Relaxed structures: BaCaZnAs2

Films of BaCaZnAs2 were cut with (010) or (110) faces. Each has the bulk's composition, and bare surfaces. Indices refer to the conventional cell of the ordered crystal (Cmc21). The in-plane lattice was held at the bulk's, and all atoms relaxed.

The (010) surface of BaCaZnAs2 (Cmc21), 8.5 Å film, relaxed in HSE06 (VASP):
10
Lattice="7.1297 0 0 0 4.3531 0 0 0 19.9033" pbc="T T F"
Ba 0.104 2.177 6.657
As 3.278 2.177 7.189
Zn 2.62 0 8.228
As 7.066 0 8.89
Ca 5 2.177 9.58
Ca 1.435 2.177 10.323
As 3.501 0 11.013
Zn 6.185 0 11.675
As 6.843 2.177 12.714
Ba 3.669 2.177 13.247

The (010) surface of BaCaZnAs2 (Cmc21), 8.5 Å film, relaxed in PBEsol (VASP):
10
Lattice="7.0313 0 0 0 4.3102 0 0 0 19.9033" pbc="T T F"
Ba 0.101 2.155 6.689
As 3.237 2.155 7.229
Zn 2.585 0 8.294
As 6.959 0 8.914
Ca 4.936 2.155 9.588
Ca 1.42 2.155 10.315
As 3.443 0 10.99
Zn 6.1 0 11.61
As 6.753 2.155 12.675
Ba 3.617 2.155 13.214

The (010) surface of BaCaZnAs2 (Cmc21), 8.5 Å film, relaxed in r2SCAN (VASP):
10
Lattice="7.1247 0 0 0 4.3463 0 0 0 19.9033" pbc="T T F"
Ba 0.092 2.173 6.646
As 3.277 2.173 7.211
Zn 2.612 0 8.243
As 7.066 0 8.895
Ca 5.008 2.173 9.588
Ca 1.446 2.173 10.315
As 3.504 0 11.008
Zn 6.174 0 11.66
As 6.839 2.173 12.692
Ba 3.654 2.173 13.257

The (110) surface of BaCaZnAs2 (Cmc21), 8.4 Å film, relaxed in HSE06 (VASP):
20
Lattice="7.1297 0 0 0 8.9251 0 0 0 21.1637" pbc="T T F"
Ca 1.359 8.827 6.643
As 6.879 6.573 6.727
Ba 3.789 5.854 6.986
Zn 5.924 8.42 8.054
As 0.015 1.712 8.3
Zn 2.477 2.094 8.497
As 3.517 8.685 8.57
Ba 0.182 4.736 9.423
As 3.441 4.028 9.502
Ca 4.987 1.743 10.363
Ca 1.423 0.397 10.8
Ba 3.747 6.329 11.741
As 7.006 7.037 11.662
As 7.082 2.38 12.594
Zn 6.041 0.046 12.667
As 3.58 0.427 12.864
Zn 2.359 2.645 13.11
Ba 0.225 5.21 14.177
As 3.314 4.492 14.437
Ca 4.924 2.238 14.521

The (110) surface of BaCaZnAs2 (Cmc21), 8.4 Å film, relaxed in PBEsol (VASP):
20
Lattice="7.0313 0 0 0 8.803 0 0 0 21.1637" pbc="T T F"
Ca 1.345 8.628 6.678
As 6.809 6.365 6.835
Ba 3.721 5.674 7.078
Zn 5.894 8.173 8.206
As 7.022 1.641 8.279
Zn 2.438 1.999 8.5
As 3.47 8.48 8.626
Ba 0.167 4.589 9.516
As 3.361 3.89 9.609
Ca 4.926 1.634 10.354
Ca 1.41 0.476 10.809
Ba 3.683 6.325 11.648
As 6.876 7.024 11.554
As 6.985 2.433 12.537
Zn 5.954 0.111 12.664
As 3.507 0.469 12.885
Zn 2.379 2.741 12.958
Ba 0.205 5.239 14.086
As 3.293 4.548 14.329
Ca 4.86 2.286 14.485

The (110) surface of BaCaZnAs2 (Cmc21), 8.4 Å film, relaxed in r2SCAN (VASP):
20
Lattice="7.1247 0 0 0 8.9165 0 0 0 21.1637" pbc="T T F"
Ca 1.369 8.834 6.633
As 6.876 6.581 6.73
Ba 3.771 5.835 6.966
Zn 5.914 8.425 8.027
As 0.018 1.708 8.3
Zn 2.472 2.077 8.504
As 3.524 8.673 8.567
Ba 0.172 4.734 9.429
As 3.441 4.004 9.49
Ca 4.99 1.721 10.356
Ca 1.427 0.416 10.808
Ba 3.734 6.32 11.735
As 7.003 7.05 11.673
As 7.087 2.381 12.597
Zn 6.035 0.06 12.659
As 3.58 0.43 12.864
Zn 2.352 2.63 13.137
Ba 0.209 5.219 14.198
As 3.314 4.473 14.434
Ca 4.931 2.221 14.53
